Relaxed point defects in HgF2 (Fm-3m)

Each is one defect in a periodic cell, named by the atoms that it adds and removes. Nearby atoms may have rearranged, and its site needn't be the most stable one. Unless it was free, the lattice is the bulk crystal's, which may come from another functional.

One F vacancy (F39Hg20), relaxed in r2SCAN+rVV10:
59
Lattice="-2.7603 5.5207 8.281 8.281 5.5207 2.7603 2.7603 5.5207 -8.281" pbc="T T T"
F 4.149 6.901 -4.407
F 1.401 4.171 -4.163
F 6.879 9.63 -4.161
F 9.631 9.638 -4.147
Hg 2.764 5.559 -2.822
Hg 5.519 8.297 -2.786
Hg 8.306 11.025 -2.762
F 4.113 6.951 -1.516
F 1.387 4.164 -1.41
F 4.171 4.216 -1.444
F 1.326 6.895 -1.365
F 6.901 6.921 -1.38
F 1.366 9.633 -1.375
F 4.12 9.692 -1.358
F 6.901 9.661 -1.38
F 6.901 12.401 -1.38
F 9.641 12.457 -1.366
Hg 2.822 2.862 -0.078
Hg -0.002 5.515 0.013
Hg 5.505 5.547 -0.045
Hg 2.747 8.287 -0.002
Hg 8.282 8.297 0.025
Hg 5.495 11.025 0.001
Hg 8.236 13.776 0.015
F 4.126 6.907 1.326
F 1.38 3.987 1.38
F 4.135 4.169 1.366
F 1.38 6.901 1.38
F 6.886 6.866 1.36
F 4.171 9.638 1.387
F 6.923 9.63 1.401
F 1.38 9.815 1.38
F 3.874 12.421 1.372
F 6.765 12.371 1.407
Hg 2.762 5.515 2.747
Hg 8.203 16.46 2.699
Hg -0.062 2.862 2.838
Hg 5.583 8.243 2.764
Hg 0.013 8.287 2.762
Hg 2.838 10.94 2.822
Hg 5.459 13.763 2.756
F 1.434 6.895 4.126
F 4.276 6.851 4.113
F 7.168 6.9 4.149
F 1.394 9.633 4.135
F 1.374 4.164 4.171
F 4.204 9.586 4.171
F 6.906 9.69 4.154
F 4.155 12.386 4.16
F 6.916 12.427 4.194
F -1.353 6.951 4.276
Hg 2.805 8.255 5.505
Hg -0.004 5.559 5.583
Hg 5.536 11.067 5.565
F 1.4 6.936 6.886
F 4.141 9.661 6.901
F 6.87 9.737 6.965
F -1.388 6.901 7.168
F 4.077 9.586 9.63
